Relaxed structures: P4/mbm Mo3B2(100) on P63/mmc Ta2GaC(0001)

5 cells of Mo3B2(100) on 12 of Ta2GaC(0001), with [010] along [11-20]; the film is strained by +3.0% and +2.4% in the plane and −1.5% along its normal. The learned potential PET-MAD placed the film on the substrate, for up to three pairs of terminations. DFT then relaxed up to 6 Å on each side of the interface, with the rest of the substrate held and the rest of the film rigid, and the same atoms of each slab alone.

The strained slab of P4/mbm Mo3B2(100) alone (40 B and 60 Mo atoms), relaxed in r2SCAN+rVV10:
100
Lattice="-6.1932 0 0 0 -16.0903 0 0 0 24" pbc="T T F"
Mo -0.832 -15.508 6.568
Mo -0.832 -12.289 6.568
Mo -0.832 -9.071 6.568
Mo -0.832 -5.853 6.568
Mo -0.832 -2.635 6.568
B -4.792 -15.509 7.265
B -4.792 -12.291 7.265
B -4.792 -9.072 7.265
B -4.792 -5.854 7.265
B -4.792 -2.636 7.265
Mo -2.888 -13.899 7.579
Mo -2.888 -10.681 7.579
Mo -2.888 -7.463 7.579
Mo -2.888 -4.245 7.579
Mo -2.888 -1.026 7.579
Mo -6.056 -13.899 8.37
Mo -6.056 -10.681 8.37
Mo -6.056 -7.463 8.37
Mo -6.056 -4.245 8.37
Mo -6.056 -1.027 8.37
B -1.621 -15.508 8.742
B -1.621 -12.29 8.742
B -1.621 -9.072 8.742
B -1.621 -5.854 8.742
B -1.621 -2.636 8.742
Mo -4.008 -15.508 9.42
Mo -4.008 -12.29 9.42
Mo -4.008 -9.072 9.42
Mo -4.008 -5.854 9.42
Mo -4.008 -2.636 9.42
B -0.215 -15.508 10.117
B -0.215 -12.29 10.117
B -0.215 -9.072 10.117
B -0.215 -5.854 10.117
B -0.215 -2.636 10.117
Mo -1.942 -13.899 10.451
Mo -1.942 -10.681 10.451
Mo -1.942 -7.463 10.451
Mo -1.942 -4.244 10.451
Mo -1.942 -1.026 10.451
Mo -5.045 -13.899 11.351
Mo -5.045 -10.681 11.351
Mo -5.045 -7.463 11.351
Mo -5.045 -4.245 11.351
Mo -5.045 -1.027 11.351
B -3.298 -15.509 11.719
B -3.298 -12.291 11.719
B -3.298 -9.072 11.719
B -3.298 -5.854 11.719
B -3.298 -2.636 11.719
Mo -0.896 -15.508 12.393
Mo -0.896 -12.29 12.393
Mo -0.896 -9.072 12.393
Mo -0.896 -5.854 12.393
Mo -0.896 -2.635 12.393
B -4.692 -15.508 13.056
B -4.692 -12.29 13.056
B -4.692 -9.072 13.056
B -4.692 -5.854 13.056
B -4.692 -2.636 13.056
Mo -2.892 -13.9 13.39
Mo -2.892 -10.682 13.39
Mo -2.892 -7.464 13.39
Mo -2.892 -4.246 13.39
Mo -2.892 -1.028 13.39
Mo -6.067 -13.897 14.294
Mo -6.067 -10.679 14.294
Mo -6.067 -7.461 14.294
Mo -6.067 -4.243 14.294
Mo -6.067 -1.025 14.294
B -1.603 -15.51 14.755
B -1.603 -12.291 14.755
B -1.603 -9.073 14.755
B -1.603 -5.855 14.755
B -1.603 -2.637 14.755
Mo -4.013 -15.512 15.298
Mo -4.013 -12.294 15.298
Mo -4.013 -9.076 15.298
Mo -4.013 -5.858 15.298
Mo -4.013 -2.64 15.298
B -0.213 -15.512 16.053
B -0.213 -12.294 16.053
B -0.213 -9.076 16.053
B -0.213 -5.858 16.053
B -0.213 -2.64 16.053
Mo -1.972 -13.899 16.424
Mo -1.972 -10.681 16.424
Mo -1.972 -7.463 16.424
Mo -1.972 -4.245 16.424
Mo -1.972 -1.026 16.424
Mo -4.942 -13.904 17.105
Mo -4.942 -10.686 17.105
Mo -4.942 -7.468 17.105
Mo -4.942 -4.25 17.105
Mo -4.942 -1.032 17.105
B -3.371 -15.511 17.418
B -3.371 -12.293 17.418
B -3.371 -9.075 17.418
B -3.371 -5.857 17.418
B -3.371 -2.639 17.418
